Relaxed structures from a DFT study of S substituting for Ni at the (101) twin boundary in MnP-type NiSi

They can include metastable forms and reference structures, such as a clean host or a free molecule. Learned potentials proposed many of the starting structures, and made any amorphous part.

A slab (Ni111SSi112), relaxed in r2SCAN with the first 40 atoms held:
224
Lattice="6.6893 7.5588 0 -6.6893 7.5588 0 0 0 38.27" pbc="T T F"
Ni -0.835 4.032 16.086
Ni -0.835 11.591 16.086
Ni 2.51 3.987 16.232
Si -2.513 5.596 16.167
Si 0.843 5.596 16.166
Si 4.176 5.596 16.167
Ni 2.51 11.546 16.232
Si 0.843 13.155 16.166
Ni -5.717 7.916 16.297
Ni -2.641 7.917 16.297
Ni 0.972 7.916 16.297
Ni 4.048 7.916 16.297
Ni -2.233 2.606 17.647
Ni 0.563 2.605 17.648
Ni -2.233 10.165 17.647
Ni 0.563 10.163 17.648
Si -0.835 8.24 17.679
Si 5.854 8.24 17.679
Si -4.179 8.942 17.774
Si 2.51 8.942 17.774
Si -4.178 5.164 18.203
Si 2.511 5.164 18.203
Si -0.835 4.461 18.295
Ni -2.232 6.383 18.331
Ni 0.562 6.382 18.329
Ni 4.457 6.383 18.331
Si -0.835 12.02 18.295
Ni 0.562 13.941 18.329
Ni -2.638 4.144 19.686
Ni 0.971 4.143 19.681
Ni -2.638 11.704 19.686
Ni 0.971 11.702 19.681
Si 0.845 1.825 19.814
Ni -4.18 7.777 19.752
Ni 2.509 7.777 19.752
Si -2.514 9.383 19.81
Si 0.845 9.383 19.814
Si 4.175 9.383 19.81
Ni -0.833 7.823 19.89
Ni 5.856 7.823 19.89
Ni -0.836 3.483 6.493
Ni 2.509 3.48 6.497
Si -4.18 5.721 6.548
Si 2.511 5.721 6.548
Ni -5.849 7.279 6.548
Ni -2.512 7.28 6.549
Ni 0.841 7.28 6.548
Ni 4.179 7.279 6.549
Ni -0.836 11.04 6.493
Ni 2.509 11.039 6.497
Si -0.836 5.725 6.551
Si -0.835 13.283 6.55
Si -0.836 1.274 7.085
Si -4.181 8.832 7.094
Si -0.836 8.831 7.086
Si 2.51 8.832 7.094
Si -2.506 3.148 7.88
Si 0.835 3.147 7.88
Si -2.506 10.707 7.88
Si 0.835 10.706 7.88
Si -2.507 6.268 8.539
Si 0.837 6.268 8.538
Si 4.184 6.268 8.539
Si 0.836 13.827 8.539
Ni -0.835 4.716 8.748
Ni 2.51 4.717 8.748
Ni -0.835 12.275 8.749
Ni 2.509 12.275 8.748
Ni 0.831 0.974 8.788
Ni -2.503 8.533 8.788
Ni 0.832 8.533 8.788
Ni 4.187 8.533 8.788
Ni -4.18 6.922 10.15
Ni 2.509 6.922 10.15
Ni -2.508 3.211 10.178
Ni 0.835 3.211 10.178
Ni -0.835 6.919 10.156
Ni 5.854 6.919 10.156
Ni -2.508 10.77 10.178
Ni 0.836 10.77 10.178
Si -0.837 1.619 10.32
Si -4.181 9.183 10.303
Si -0.837 9.178 10.319
Si 2.508 9.183 10.303
Si -0.834 4.714 10.988
Si 2.511 4.719 10.983
Si -0.834 12.272 10.988
Si 2.511 12.278 10.983
Si -5.854 6.637 11.705
Si -2.505 6.638 11.705
Si 0.835 6.638 11.704
Si 4.184 6.638 11.705
Si 0.837 2.176 12.283
Si -2.505 9.734 12.283
Si 0.837 9.735 12.283
Si 4.184 9.734 12.283
Ni -4.18 8.157 12.446
Ni 2.51 8.157 12.445
Ni -0.834 8.155 12.488
Ni 5.856 8.155 12.488
Ni -2.512 4.43 12.55
Ni 0.845 4.431 12.551
Ni -2.512 11.989 12.551
Ni 0.845 11.99 12.551
Ni -0.836 2.787 13.848
Ni -0.836 10.346 13.848
Ni -4.181 10.383 13.854
Ni 2.509 10.383 13.854
Ni -5.858 6.643 13.976
Ni -2.504 6.643 13.975
Ni 0.832 6.643 13.975
Ni 4.185 6.643 13.975
Si -0.836 5.077 14.112
Si -0.836 12.636 14.112
Si -4.18 5.074 14.173
Si 2.51 5.074 14.173
Si -4.18 8.181 14.674
Si 2.51 8.181 14.674
Si -0.835 8.145 14.798
Si 5.854 8.145 14.798
Si 0.834 2.522 15.406
Si -2.506 10.081 15.405
Si 0.834 10.08 15.405
Si 4.183 10.08 15.405
Si -2.504 6.31 20.573
Si 0.834 6.306 20.567
Si 4.183 6.311 20.572
Si 0.833 13.867 20.57
Si -0.833 4.371 21.178
Si -0.834 11.933 21.179
Si 2.509 4.406 21.304
Si 2.507 11.969 21.304
Si -4.175 8.865 21.809
Si 2.506 8.863 21.808
Si -0.836 1.309 21.864
Si -0.835 8.864 21.865
Ni -2.507 2.871 22.006
Ni 0.835 2.871 22.004
Ni -2.5 10.429 22.015
Ni 0.829 10.43 22.004
Ni -4.183 6.615 22.123
Ni -0.829 6.575 22.128
Ni 2.503 6.61 22.123
Ni -0.834 14.138 22.129
Ni -5.844 8.224 23.431
Ni -2.502 8.219 23.441
Ni 0.837 8.218 23.44
Ni 4.172 8.217 23.431
Ni -0.829 4.375 23.489
Ni 2.508 4.372 23.534
Ni -0.828 11.939 23.494
Ni 2.504 11.943 23.534
Si 4.181 5.949 23.664
Si -2.502 5.953 23.662
Si 0.838 5.962 23.693
Si 0.837 13.531 23.696
Si -2.514 2.864 24.269
Si 0.838 2.86 24.276
Si -2.494 10.422 24.286
Si 0.831 10.423 24.271
Si -4.184 8.506 24.996
Si -0.821 8.506 25.021
Si 2.499 8.514 24.995
Si 5.858 8.496 24.986
Si -0.826 5.405 25.632
Si 2.499 5.401 25.65
Si -0.829 12.968 25.64
Si -4.195 5.425 25.653
Ni 4.167 6.997 25.741
Ni -0.844 3.151 25.828
Ni -5.863 6.994 25.834
Ni -2.497 7.004 25.751
Ni 0.841 6.99 25.824
Ni 2.496 10.721 25.839
Ni 2.517 3.147 25.853
Ni -0.819 10.714 25.859
Ni 4.185 4.739 27.188
Ni -2.513 4.781 27.168
Ni 0.834 4.777 27.227
Ni -4.176 8.496 27.246
Ni 5.825 8.47 27.246
Ni -0.783 8.497 27.303
Ni 2.496 8.476 27.259
Ni 0.838 12.342 27.257
Si 0.8 2.495 27.403
Si 4.157 10.088 27.423
Si -2.447 10.069 27.488
Si 0.863 10.079 27.46
Si 4.169 6.913 27.953
Si -2.495 6.965 27.969
Si -5.885 7.008 28.169
Si 0.86 6.974 28.161
Si 2.523 4.995 28.816
Si -4.158 5.113 28.795
Si -0.862 5.069 28.791
Si -0.857 12.595 28.803
Si -4.162 9.609 29.24
Si -0.968 1.967 29.309
Si 2.6 9.512 29.351
Ni 0.753 3.47 29.484
Ni -2.533 3.603 29.541
Si -0.781 9.53 29.497
Ni 5.611 7.239 29.63
Ni -4.024 7.334 29.581
Ni -0.999 7.286 29.639
Ni 0.909 11.043 29.557
Ni 2.741 7.212 29.651
Ni -2.471 11.094 29.704
Si 0.879 6.899 30.948
Ni 2.086 4.963 30.999
Ni -0.511 5.144 31.004
Ni -4.558 5.307 30.981
Si -5.873 7.206 31.048
Ni -0.401 12.756 30.97
Si -2.518 8.665 31.102
Si 4.158 5.802 31.247
Si -2.506 6.181 31.21
Ni -4.745 9.218 31.276
Ni -0.496 1.501 31.375
Si 4.1 8.209 31.42
Ni 1.887 8.864 31.367
Si 0.922 11.181 31.816
Si 0.622 3.395 31.86
S 1.023 9.665 33.191

A slab (Ni111SSi112), relaxed in r2SCAN with the first 40 atoms held:
224
Lattice="6.6893 7.5588 0 -6.6893 7.5588 0 0 0 38.27" pbc="T T F"
Ni -0.835 4.032 16.086
Ni -0.835 11.591 16.086
Ni 2.51 3.987 16.232
Si -2.513 5.596 16.167
Si 0.843 5.596 16.166
Si 4.176 5.596 16.167
Ni 2.51 11.546 16.232
Si 0.843 13.155 16.166
Ni -5.717 7.916 16.297
Ni -2.641 7.917 16.297
Ni 0.972 7.916 16.297
Ni 4.048 7.916 16.297
Ni -2.233 2.606 17.647
Ni 0.563 2.605 17.648
Ni -2.233 10.165 17.647
Ni 0.563 10.163 17.648
Si -0.835 8.24 17.679
Si 5.854 8.24 17.679
Si -4.179 8.942 17.774
Si 2.51 8.942 17.774
Si -4.178 5.164 18.203
Si 2.511 5.164 18.203
Si -0.835 4.461 18.295
Ni -2.232 6.383 18.331
Ni 0.562 6.382 18.329
Ni 4.457 6.383 18.331
Si -0.835 12.02 18.295
Ni 0.562 13.941 18.329
Ni -2.638 4.144 19.686
Ni 0.971 4.143 19.681
Ni -2.638 11.704 19.686
Ni 0.971 11.702 19.681
Si 0.845 1.825 19.814
Ni -4.18 7.777 19.752
Ni 2.509 7.777 19.752
Si -2.514 9.383 19.81
Si 0.845 9.383 19.814
Si 4.175 9.383 19.81
Ni -0.833 7.823 19.89
Ni 5.856 7.823 19.89
S -2.068 11.165 5.607
Ni -0.865 3.495 6.494
Ni 2.592 3.474 6.511
Ni -6.118 7.092 6.539
Ni -2.508 7.295 6.541
Ni 0.839 7.273 6.548
Si -0.85 5.731 6.556
Si 2.5 5.745 6.619
Si -4.227 5.757 6.567
Ni 4.254 7.223 6.599
Ni 2.481 11.041 6.553
Si -1.044 12.996 6.589
Si -0.859 1.293 7.022
Si -4.342 8.728 6.972
Si 2.554 8.812 7.065
Si -0.782 8.776 7.19
Si 0.846 3.123 7.846
Si -2.51 3.141 7.891
Si -2.304 10.735 7.85
Si 0.709 10.708 7.858
Si -2.51 6.283 8.522
Si 4.167 6.215 8.587
Si 0.826 6.273 8.562
Si 0.834 13.772 8.576
Ni 0.799 0.921 8.746
Ni -0.833 4.719 8.745
Ni -2.569 8.583 8.713
Ni -4.152 4.715 8.756
Ni 2.462 4.69 8.753
Ni 0.9 8.518 8.815
Ni 4.195 8.506 8.782
Ni -0.836 12.231 8.779
Ni -4.172 6.919 10.137
Ni -0.854 6.927 10.138
Ni -2.483 3.197 10.179
Ni 0.806 3.195 10.159
Ni 2.517 6.902 10.16
Ni 5.852 6.884 10.161
Ni -2.516 10.749 10.172
Ni 0.84 10.759 10.182
Si -0.837 1.586 10.321
Si -4.215 9.183 10.28
Si -0.84 9.167 10.305
Si 2.534 9.182 10.313
Si -0.838 4.713 10.987
Si 2.499 4.697 10.985
Si -0.836 12.249 11.025
Si 2.522 12.262 10.983
Si -5.842 6.628 11.704
Si -2.51 6.636 11.708
Si 0.829 6.635 11.7
Si 4.18 6.623 11.72
Si 0.831 2.174 12.269
Si -2.509 9.724 12.275
Si 0.839 9.725 12.284
Si 4.19 9.726 12.289
Ni 2.51 8.15 12.448
Ni -4.183 8.158 12.438
Ni 5.859 8.135 12.487
Ni -0.835 8.15 12.484
Ni -2.51 4.43 12.554
Ni 0.837 4.43 12.551
Ni -2.524 11.976 12.559
Ni 0.858 11.98 12.555
Ni -0.834 2.786 13.847
Ni -0.837 10.343 13.845
Ni -4.186 10.381 13.851
Ni 2.511 10.381 13.857
Ni -5.854 6.639 13.974
Ni -2.505 6.642 13.978
Ni 0.83 6.645 13.973
Ni 4.186 6.641 13.983
Si -0.836 5.079 14.115
Si -0.834 12.633 14.109
Si -4.177 5.072 14.179
Si 2.505 5.074 14.175
Si -4.181 8.182 14.67
Si 2.51 8.181 14.675
Si -0.836 8.145 14.797
Si 5.856 8.142 14.797
Si 0.833 2.521 15.405
Si -2.508 10.081 15.403
Si 0.833 10.081 15.405
Si 4.186 10.079 15.404
Si -2.505 6.311 20.572
Si 0.833 6.308 20.57
Si 4.184 6.311 20.572
Si 0.833 13.866 20.57
Si -0.834 4.372 21.178
Si -0.834 11.931 21.178
Si 2.508 4.408 21.302
Si 2.508 11.966 21.302
Si -4.18 8.863 21.809
Si 2.509 8.863 21.81
Si -0.836 1.306 21.868
Si -0.836 8.864 21.867
Ni -2.504 2.869 22.01
Ni 0.832 2.87 22.004
Ni -2.504 10.428 22.009
Ni 0.832 10.429 22.005
Ni -4.183 6.612 22.123
Ni -0.834 6.577 22.128
Ni 2.506 6.612 22.123
Ni -0.834 14.136 22.128
Ni -5.846 8.218 23.443
Ni -2.513 8.216 23.438
Ni 0.843 8.217 23.443
Ni 4.176 8.216 23.438
Ni -0.829 4.376 23.489
Ni 2.505 4.377 23.531
Ni -0.829 11.935 23.489
Ni 2.505 11.936 23.531
Si -2.506 5.95 23.669
Si 4.184 5.95 23.669
Si 0.836 5.965 23.691
Si 0.836 13.524 23.691
Si -2.507 2.86 24.275
Si 0.834 2.861 24.274
Si -2.507 10.419 24.275
Si 0.834 10.419 24.274
Si -0.829 0.938 25.005
Si -4.186 8.503 25.01
Si -0.829 8.497 25.005
Si 2.503 8.503 25.01
Si -4.189 5.413 25.646
Si -0.83 5.405 25.632
Si 2.501 5.413 25.646
Si -0.83 12.964 25.632
Ni -0.837 3.15 25.838
Ni 2.509 3.153 25.843
Ni -5.856 6.987 25.838
Ni -2.508 6.993 25.758
Ni 0.833 6.987 25.838
Ni 4.181 6.994 25.758
Ni -0.837 10.709 25.838
Ni 2.508 10.712 25.843
Ni -2.506 4.74 27.177
Ni 4.183 4.739 27.177
Ni 0.836 4.793 27.214
Ni 0.836 12.352 27.214
Ni -4.194 8.471 27.277
Ni -0.821 8.472 27.276
Ni 2.495 8.471 27.276
Ni 5.868 8.471 27.275
Si 0.836 2.507 27.405
Si -2.508 10.055 27.443
Si 0.836 10.066 27.405
Si 4.181 10.055 27.443
Si -2.507 6.923 27.981
Si 4.182 6.923 27.981
Si -5.853 6.979 28.199
Si 0.836 6.979 28.199
Si -4.162 5.037 28.79
Si -0.853 5.037 28.791
Si 2.527 5.037 28.789
Si -0.853 12.596 28.79
Si -0.848 1.981 29.34
Si -4.172 9.539 29.347
Si -0.848 9.54 29.342
Si 2.519 9.539 29.346
Ni 0.836 3.503 29.449
Ni 0.837 11.062 29.449
Ni -2.509 3.542 29.617
Ni -2.51 11.101 29.617
Ni -3.931 7.23 29.693
Ni -1.086 7.232 29.693
Ni 2.759 7.23 29.692
Ni 5.603 7.232 29.693
Ni -0.413 5.069 30.995
Ni 2.089 5.071 30.993
Si -2.507 5.745 30.985
Si 4.182 5.745 30.986
Ni -0.414 12.628 30.995
Ni 2.088 12.63 30.994
Si -5.853 7.018 31.051
Si 0.837 7.018 31.05
Si -2.505 8.93 31.166
Si 4.184 8.928 31.165
Ni -0.34 1.404 31.416
Ni -4.669 8.955 31.426
Ni -0.34 8.962 31.417
Ni 2.02 8.957 31.425
Si 0.845 3.3 31.796
Si 0.842 10.859 31.796

A slab (Ni111SSi112), relaxed in r2SCAN with the first 40 atoms held:
224
Lattice="6.6893 7.5588 0 -6.6893 7.5588 0 0 0 38.27" pbc="T T F"
Ni -0.835 4.032 16.086
Ni -0.835 11.591 16.086
Ni 2.51 3.987 16.232
Si -2.513 5.596 16.167
Si 0.843 5.596 16.166
Si 4.176 5.596 16.167
Ni 2.51 11.546 16.232
Si 0.843 13.155 16.166
Ni -5.717 7.916 16.297
Ni -2.641 7.917 16.297
Ni 0.972 7.916 16.297
Ni 4.048 7.916 16.297
Ni -2.233 2.606 17.647
Ni 0.563 2.605 17.648
Ni -2.233 10.165 17.647
Ni 0.563 10.163 17.648
Si -0.835 8.24 17.679
Si 5.854 8.24 17.679
Si -4.179 8.942 17.774
Si 2.51 8.942 17.774
Si -4.178 5.164 18.203
Si 2.511 5.164 18.203
Si -0.835 4.461 18.295
Ni -2.232 6.383 18.331
Ni 0.562 6.382 18.329
Ni 4.457 6.383 18.331
Si -0.835 12.02 18.295
Ni 0.562 13.941 18.329
Ni -2.638 4.144 19.686
Ni 0.971 4.143 19.681
Ni -2.638 11.704 19.686
Ni 0.971 11.702 19.681
Si 0.845 1.825 19.814
Ni -4.18 7.777 19.752
Ni 2.509 7.777 19.752
Si -2.514 9.383 19.81
Si 0.845 9.383 19.814
Si 4.175 9.383 19.81
Ni -0.833 7.823 19.89
Ni 5.856 7.823 19.89
Ni -0.835 3.483 6.493
Ni 2.509 3.48 6.497
Si -4.18 5.721 6.549
Si 2.511 5.721 6.549
Ni -5.849 7.279 6.548
Ni -2.512 7.28 6.549
Ni 0.841 7.28 6.548
Ni 4.179 7.279 6.549
Ni -0.835 11.04 6.493
Ni 2.509 11.039 6.497
Si -0.835 5.725 6.551
Si -0.835 13.283 6.551
Si -0.835 1.274 7.085
Si -4.181 8.832 7.094
Si -0.836 8.831 7.086
Si 2.51 8.832 7.095
Si -2.506 3.148 7.88
Si 0.835 3.147 7.88
Si -2.506 10.706 7.88
Si 0.835 10.706 7.88
Si -2.506 6.268 8.539
Si 0.837 6.268 8.538
Si 4.184 6.268 8.539
Si 0.837 13.827 8.539
Ni -0.835 4.716 8.748
Ni 2.51 4.717 8.748
Ni -0.835 12.274 8.749
Ni 2.51 12.276 8.748
Ni 0.831 0.974 8.788
Ni -2.503 8.533 8.788
Ni 0.832 8.533 8.789
Ni 4.187 8.533 8.788
Ni -4.18 6.922 10.15
Ni 2.509 6.922 10.15
Ni -2.508 3.211 10.178
Ni 0.836 3.211 10.178
Ni -0.835 6.919 10.156
Ni 5.854 6.919 10.156
Ni -2.508 10.769 10.178
Ni 0.836 10.77 10.178
Si -0.837 1.619 10.32
Si -4.181 9.183 10.303
Si -0.837 9.178 10.32
Si 2.508 9.183 10.303
Si -0.834 4.714 10.988
Si 2.511 4.719 10.983
Si -0.834 12.272 10.988
Si 2.511 12.278 10.983
Si -5.854 6.637 11.704
Si -2.505 6.638 11.705
Si 0.835 6.638 11.704
Si 4.184 6.638 11.705
Si 0.837 2.176 12.283
Si -2.505 9.734 12.283
Si 0.837 9.735 12.283
Si 4.184 9.734 12.283
Ni -4.18 8.157 12.446
Ni 2.51 8.157 12.445
Ni -0.833 8.156 12.488
Ni 5.856 8.156 12.488
Ni -2.512 4.43 12.551
Ni 0.845 4.431 12.551
Ni -2.512 11.989 12.551
Ni 0.845 11.99 12.551
Ni -0.836 2.787 13.849
Ni -0.836 10.346 13.849
Ni -4.18 10.383 13.854
Ni 2.509 10.383 13.854
Ni -5.858 6.643 13.975
Ni -2.504 6.643 13.975
Ni 0.832 6.643 13.975
Ni 4.186 6.643 13.975
Si -0.836 5.077 14.112
Si -0.835 12.636 14.112
Si -4.18 5.074 14.173
Si 2.509 5.074 14.173
Si -4.18 8.181 14.673
Si 2.51 8.181 14.673
Si -0.835 8.145 14.798
Si 5.854 8.145 14.798
Si 0.834 2.522 15.406
Si -2.506 10.081 15.405
Si 0.835 10.081 15.405
Si 4.183 10.08 15.405
Si -2.505 6.31 20.571
Si 0.835 6.309 20.569
Si 4.185 6.311 20.572
Si 0.835 13.866 20.568
Si -0.833 4.373 21.176
Si -0.834 11.931 21.177
Si 2.507 4.41 21.302
Si 2.509 11.966 21.302
Si -4.182 8.863 21.808
Si 2.513 8.863 21.816
Si -0.834 1.302 21.871
Si -0.835 8.867 21.867
Ni -2.5 2.868 22.012
Ni 0.831 2.872 22.007
Ni -2.506 10.43 22.003
Ni 0.833 10.43 22.009
Ni -4.182 6.612 22.119
Ni -0.835 6.579 22.126
Ni 2.507 6.614 22.125
Ni -0.831 14.133 22.127
Ni -5.844 8.218 23.444
Ni -2.518 8.219 23.429
Ni 0.841 8.226 23.444
Ni 4.186 8.217 23.448
Ni -0.826 4.373 23.485
Ni 2.502 4.381 23.532
Ni -0.83 11.935 23.488
Ni 2.508 11.927 23.528
Si -2.507 5.949 23.664
Si 0.832 5.969 23.686
Si 4.186 5.954 23.669
Si 0.842 13.52 23.684
Si -2.491 2.862 24.281
Si 0.827 2.859 24.279
Si -2.517 10.421 24.267
Si 0.842 10.424 24.284
Si -0.82 0.934 25.034
Si -4.179 8.509 25.012
Si -0.844 8.504 25.003
Si 2.508 8.5 25.016
Si -4.174 5.392 25.644
Si -0.829 5.39 25.627
Si 2.491 5.428 25.641
Si -0.834 12.977 25.622
Ni 2.499 3.165 25.841
Ni -5.837 6.986 25.82
Ni -2.508 6.982 25.755
Ni 0.814 6.996 25.814
Ni 4.183 6.991 25.766
Ni -0.85 10.72 25.823
Ni -0.828 3.138 25.863
Ni 2.53 10.696 25.854
Ni -2.481 4.707 27.19
Ni 0.849 4.772 27.208
Ni 4.163 4.772 27.201
Ni 0.817 12.339 27.165
Ni -0.796 0.948 27.312
Ni -4.166 8.484 27.269
Ni -0.857 8.479 27.267
Ni 2.5 8.515 27.273
Si -2.5 10.103 27.418
Si 0.804 10.053 27.383
Si 0.877 2.512 27.47
Si 4.198 10.042 27.513
Si -2.515 6.89 27.972
Si 4.18 6.95 28.003
Si -5.809 6.964 28.143
Si 0.769 6.983 28.132
Si -4.207 4.993 28.728
Si -0.787 4.993 28.779
Si 2.542 5.059 28.834
Si -0.889 12.604 28.798
Si -3.91 9.542 29.386
Si 2.425 9.62 29.438
Ni 0.672 11.08 29.374
Si -0.76 1.995 29.488
Ni 1.005 3.509 29.535
Ni 2.569 7.321 29.489
Si -1.076 9.527 29.451
Ni -2.5 3.594 29.612
Ni -3.991 7.187 29.611
Ni -1.063 7.17 29.627
Ni 5.755 7.215 29.555
Si -2.537 5.811 30.907
Ni 2.091 12.521 30.93
Ni -0.455 5.034 30.993
Si -5.765 6.937 31.039
Si 0.767 6.975 30.981
Ni 2.498 5.462 31.082
Ni -0.493 12.683 31.071
Si 4.104 7.171 31.19
Ni -4.825 9.023 31.304
Ni 2.143 8.736 31.509
Ni -0.476 8.85 31.475
Si 4.14 9.786 31.452
Ni -0.66 0.993 31.56
Si -2.61 9.723 31.579
Si 0.778 10.675 31.601
Si 0.371 3.055 31.728
S -2.461 11.919 31.868

A slab (Ni111SSi112), relaxed in r2SCAN with the first 40 atoms held:
224
Lattice="6.6893 7.5588 0 -6.6893 7.5588 0 0 0 38.27" pbc="T T F"
Ni -0.835 4.032 16.086
Ni -0.835 11.591 16.086
Ni 2.51 3.987 16.232
Si -2.513 5.596 16.167
Si 0.843 5.596 16.166
Si 4.176 5.596 16.167
Ni 2.51 11.546 16.232
Si 0.843 13.155 16.166
Ni -5.717 7.916 16.297
Ni -2.641 7.917 16.297
Ni 0.972 7.916 16.297
Ni 4.048 7.916 16.297
Ni -2.233 2.606 17.647
Ni 0.563 2.605 17.648
Ni -2.233 10.165 17.647
Ni 0.563 10.163 17.648
Si -0.835 8.24 17.679
Si 5.854 8.24 17.679
Si -4.179 8.942 17.774
Si 2.51 8.942 17.774
Si -4.178 5.164 18.203
Si 2.511 5.164 18.203
Si -0.835 4.461 18.295
Ni -2.232 6.383 18.331
Ni 0.562 6.382 18.329
Ni 4.457 6.383 18.331
Si -0.835 12.02 18.295
Ni 0.562 13.941 18.329
Ni -2.638 4.144 19.686
Ni 0.971 4.143 19.681
Ni -2.638 11.704 19.686
Ni 0.971 11.702 19.681
Si 0.845 1.825 19.814
Ni -4.18 7.777 19.752
Ni 2.509 7.777 19.752
Si -2.514 9.383 19.81
Si 0.845 9.383 19.814
Si 4.175 9.383 19.81
Ni -0.833 7.823 19.89
Ni 5.856 7.823 19.89
Ni -0.823 3.371 6.493
Ni 2.558 3.541 6.475
Ni -2.526 7.223 6.538
Ni 2.493 10.92 6.496
Ni -0.883 11.094 6.47
Si -4.147 5.611 6.557
Si -0.88 5.627 6.561
Si 2.4 5.79 6.565
Ni -5.716 7.274 6.584
Ni 0.712 7.275 6.582
Si -0.711 13.342 6.564
Si -4.104 8.881 7.05
Si -0.92 8.871 7.042
Si -0.739 1.167 7.187
Si 2.418 8.72 7.199
Si -2.507 3.048 7.85
Si 0.889 3.171 7.873
Si -2.505 10.721 7.903
Si 0.779 10.725 7.874
Si 4.187 6.391 8.255
Si -2.51 6.24 8.545
Si 0.77 6.24 8.574
Si 0.902 13.799 8.578
Ni 2.547 4.774 8.729
Ni -0.87 12.329 8.731
Ni -0.875 4.648 8.755
Ni -5.736 8.535 8.803
Ni -2.503 8.525 8.791
Ni 0.708 8.533 8.802
Ni 4.188 8.521 8.793
Ni 2.546 12.204 8.755
Ni 2.496 6.933 10.128
Ni 5.866 6.931 10.135
Ni -2.509 3.164 10.178
Ni 0.867 3.212 10.173
Ni -4.141 6.908 10.167
Ni -0.874 6.904 10.172
Ni -2.508 10.801 10.189
Ni 0.804 10.769 10.174
Si -0.798 1.618 10.302
Si -4.143 9.184 10.342
Si 2.469 9.181 10.285
Si -0.875 9.177 10.359
Si -0.839 4.69 10.99
Si 2.518 4.746 10.968
Si -0.842 12.299 10.974
Si 2.514 12.255 10.987
Si -5.846 6.637 11.693
Si -2.506 6.609 11.737
Si 0.827 6.638 11.693
Si 4.184 6.662 11.677
Si 0.845 2.18 12.285
Si -2.506 9.748 12.299
Si 0.828 9.738 12.286
Si 4.184 9.712 12.277
Ni 2.496 8.156 12.437
Ni 0.855 4.437 12.544
Ni -4.174 8.155 12.457
Ni -0.84 8.154 12.499
Ni 5.87 8.155 12.479
Ni -2.513 12.007 12.548
Ni 0.834 11.994 12.544
Ni -2.511 4.404 12.558
Ni -0.836 2.783 13.844
Ni 2.508 10.379 13.849
Ni -0.836 10.349 13.854
Ni -4.181 10.387 13.86
Ni -5.854 6.643 13.972
Ni -2.503 6.641 13.989
Ni 0.829 6.643 13.971
Ni 4.185 6.647 13.961
Si -0.833 5.072 14.109
Si -0.838 12.641 14.113
Si -4.182 5.069 14.17
Si 2.511 5.08 14.173
Si -4.181 8.183 14.68
Si 2.509 8.178 14.669
Si -0.834 8.147 14.806
Si 5.855 8.143 14.793
Si 0.831 2.522 15.406
Si -2.507 10.082 15.408
Si 0.838 10.081 15.406
Si 4.183 10.079 15.402
Si -2.505 6.31 20.572
Si 0.834 6.307 20.569
Si 4.184 6.31 20.571
Si 0.833 13.866 20.569
Si -0.833 4.372 21.176
Si -0.833 11.93 21.178
Si 2.509 4.407 21.302
Si 2.508 11.968 21.301
Si -4.181 8.863 21.813
Si 2.509 8.861 21.811
Si -0.834 1.304 21.869
Si -0.834 8.863 21.871
Ni -2.504 2.868 22.005
Ni 0.832 2.87 22.009
Ni -2.503 10.427 22.011
Ni 0.833 10.428 22.008
Ni -4.184 6.613 22.121
Ni -0.832 6.577 22.126
Ni 2.507 6.61 22.122
Ni -0.834 14.133 22.127
Ni -5.849 8.22 23.448
Ni -2.513 8.218 23.439
Ni 0.848 8.22 23.447
Ni 4.177 8.213 23.434
Ni -0.83 4.373 23.485
Ni 2.506 4.373 23.53
Ni -0.829 11.931 23.488
Ni 2.506 11.932 23.527
Si 4.184 5.948 23.671
Si -2.506 5.952 23.664
Si 0.838 5.964 23.686
Si 0.835 13.523 23.686
Si -2.506 2.852 24.267
Si 0.832 2.863 24.283
Si -2.505 10.417 24.28
Si 0.837 10.421 24.284
Si -4.185 8.499 25.02
Si -0.828 8.493 25.015
Si 2.512 8.497 25.023
Si 5.853 8.492 25.017
Si -4.185 5.411 25.632
Si -0.832 5.403 25.618
Si 2.506 5.407 25.642
Si -0.832 12.957 25.628
Ni -0.855 3.144 25.838
Ni 2.513 3.147 25.849
Ni -5.856 6.986 25.832
Ni -2.507 6.991 25.763
Ni 0.836 6.986 25.831
Ni 4.183 6.983 25.765
Ni -0.84 10.702 25.845
Ni 2.528 10.706 25.844
Ni -2.505 4.762 27.173
Ni 0.833 4.793 27.182
Ni -2.505 12.28 27.187
Ni 0.84 12.351 27.182
Ni -4.205 8.484 27.29
Ni -0.809 8.484 27.29
Ni 2.517 8.485 27.289
Ni 5.849 8.484 27.288
Si 0.811 2.5 27.39
Si 0.863 10.059 27.391
Si -2.507 10.039 27.468
Si 4.183 10.071 27.488
Si 4.183 6.917 27.991
Si -2.507 6.963 27.994
Si -5.85 6.987 28.178
Si 0.835 6.987 28.178
Si -4.173 5.089 28.743
Si -0.841 5.088 28.743
Si 2.521 5.011 28.76
Si -0.845 12.57 28.76
Ni 0.795 3.531 29.374
Si -4.224 9.559 29.41
Si -0.792 9.56 29.408
Ni 0.88 11.09 29.375
Si -0.849 1.954 29.499
Si 2.523 9.513 29.501
Ni -2.507 3.638 29.572
Ni 2.677 7.19 29.602
Ni 5.687 7.19 29.604
Ni -2.507 11.054 29.589
Ni -3.973 7.245 29.681
Ni -1.042 7.246 29.681
Ni 2.13 4.989 30.945
Ni -0.456 12.547 30.944
Ni -0.436 5.04 30.957
Si -2.507 5.839 30.971
Ni 2.11 12.6 30.957
Si 4.181 6.053 31.14
Si -5.9 6.923 31.077
Si 0.885 6.924 31.078
Si -2.506 9.103 31.194
Ni -4.731 8.839 31.486
Ni -0.281 8.841 31.484
Si 4.184 9.961 31.481
Si 0.671 3.099 31.606
Si 1.008 10.659 31.607
Ni -0.61 1.163 31.657
Ni 2.287 8.722 31.658
S 4.182 7.726 32.612
